Relaxed structures: P-4m2 AlInAs2(100) [zincblende (110)] on P-4m2 AlInP2(100) [zincblende (110)]

1 cell of AlInAs2(100) on 1 of AlInP2(100), with [010] along [010]; the film is strained by −3.4% and −3.6% in the plane and +2.7% along its normal. The learned potential PET-MAD placed the film on the substrate, for up to three pairs of terminations. DFT then relaxed up to 6 Å on each side of the interface, with the rest of the substrate held and the rest of the film rigid, and the same atoms of each slab alone.

The strained slab of P-4m2 AlInAs2(100) [zincblende (110)] alone (6 Al, 12 As and 6 In atoms), relaxed in r2SCAN+rVV10:
24
Lattice="3.9996 0 0 0 5.688 0 0 0 38.4" pbc="T T F"
As 1.995 4.253 7.226
Al 3.995 5.349 8.032
In 1.996 2.967 9.544
As 3.996 1.339 9.772
As 1.996 4.373 11.78
Al 3.996 0.057 11.866
As 3.996 1.311 13.956
In 1.995 2.927 13.954
Al 3.998 0.079 16.08
As 1.998 4.417 16.08
As 3.996 1.311 18.206
In 1.995 2.927 18.204
Al 3.998 0.079 20.33
As 1.998 4.417 20.329
As 3.996 1.311 22.455
In 1.995 2.927 22.454
Al 3.998 0.079 24.58
As 1.998 4.417 24.579
As 0 1.282 26.721
In 1.999 2.906 26.67
As 2.001 4.408 28.8
Al 0.002 0.08 28.899
In 1.994 2.482 30.487
As 3.995 1.057 31.158

The interface (11 Al, 12 As, 11 In and 10 P atoms), relaxed in r2SCAN+rVV10:
44
Lattice="3.9996 0 0 0 5.688 0 0 0 57.6" pbc="T T F"
P 3.997 1.447 6.882
Al 1.998 2.474 7.556
In 0.002 0.021 9.006
P 2 4.163 9.174
P 0.001 1.526 11.093
Al 2.001 2.829 11.151
In 0 0 13.123
P 2 4.138 13.123
P 0 1.55 15.122
Al 2 2.844 15.122
In 0 0 17.122
P 2 4.138 17.122
P 0 1.55 19.122
Al 2 2.844 19.122
P 2.002 4.134 21.123
In 0.002 5.685 21.114
P 3.998 1.55 23.111
Al 1.999 2.834 23.115
P 2 4.135 25.106
In 0.001 5.674 25.097
Al 1.997 2.908 27.14
As 3.996 1.547 27.165
In 0.001 0.063 29.287
As 2.001 4.133 29.271
As 3.997 1.551 31.402
Al 1.997 2.901 31.392
In 0 0.06 33.515
As 2.001 4.131 33.516
As 0.003 1.55 35.64
Al 2.002 2.899 35.641
In 0 0.06 37.765
As 2.001 4.131 37.766
As 0.003 1.55 39.89
Al 2.002 2.899 39.891
In 0 0.06 42.015
As 2.001 4.131 42.016
As 0.003 1.55 44.14
Al 2.002 2.899 44.141
In 0.004 0.038 46.23
As 2.004 4.102 46.282
As 0.006 1.54 48.361
Al 2.006 2.9 48.46
In 3.998 5.303 50.047
As 2 3.877 50.718

The interface (11 Al, 12 As, 11 In and 10 P atoms), relaxed in r2SCAN+rVV10:
44
Lattice="3.9996 0 0 0 5.688 0 0 0 57.6" pbc="T T F"
P 1.995 3.938 6.86
In 3.994 5.266 7.442
Al 2.001 2.82 8.948
P 0 1.528 8.998
P 2.001 4.105 10.991
In 0.002 5.67 11.038
P 0 1.55 13.006
Al 2 2.844 13.006
In 0 0 15.006
P 2 4.138 15.006
P 0 1.55 17.006
Al 2 2.844 17.006
In 0 0 19.005
P 2 4.138 19.005
P 3.998 1.551 21.005
Al 1.998 2.841 20.995
P 1.998 4.139 22.988
In 3.998 5.686 23.004
P 3.997 1.559 24.992
Al 1.998 2.836 24.973
In 0.001 0.075 27.036
As 2.001 4.139 27.051
As 3.998 1.556 29.162
Al 1.998 2.91 29.173
In 0.002 0.067 31.28
As 2.002 4.141 31.291
As 3.999 1.552 33.404
Al 1.999 2.902 33.404
In 3.996 0.062 35.528
As 1.997 4.133 35.53
As 3.999 1.552 37.654
Al 1.999 2.902 37.654
In 3.996 0.062 39.778
As 1.997 4.133 39.779
As 3.999 1.552 41.903
Al 1.999 2.902 41.904
In 3.996 0.062 44.028
As 1.997 4.133 44.029
Al 1.998 2.876 46.116
As 3.998 1.512 46.191
As 2.001 4.157 48.2
In 0.002 0.099 48.427
Al 1.992 2.484 49.941
As 3.994 1.393 50.74

The strained slab of P-4m2 AlInAs2(100) [zincblende (110)] alone (6 Al, 12 As and 6 In atoms), relaxed in r2SCAN+rVV10:
24
Lattice="3.9996 0 0 0 5.688 0 0 0 38.4" pbc="T T F"
As 1.998 3.894 7.228
In 3.998 5.324 7.885
Al 1.999 2.919 9.492
As 3.998 1.547 9.591
In 0 0.044 11.72
As 2 4.108 11.676
As 3.999 1.552 13.82
Al 1.999 2.902 13.821
In 3.996 0.062 15.944
As 1.997 4.133 15.946
As 3.999 1.552 18.07
Al 1.999 2.902 18.071
In 3.996 0.062 20.195
As 1.997 4.133 20.196
As 3.999 1.552 22.32
Al 1.999 2.902 22.321
In 3.996 0.062 24.444
As 1.997 4.133 24.446
Al 1.998 2.876 26.532
As 3.998 1.512 26.608
As 2.001 4.157 28.617
In 0.002 0.099 28.843
Al 1.992 2.484 30.358
As 3.994 1.393 31.157
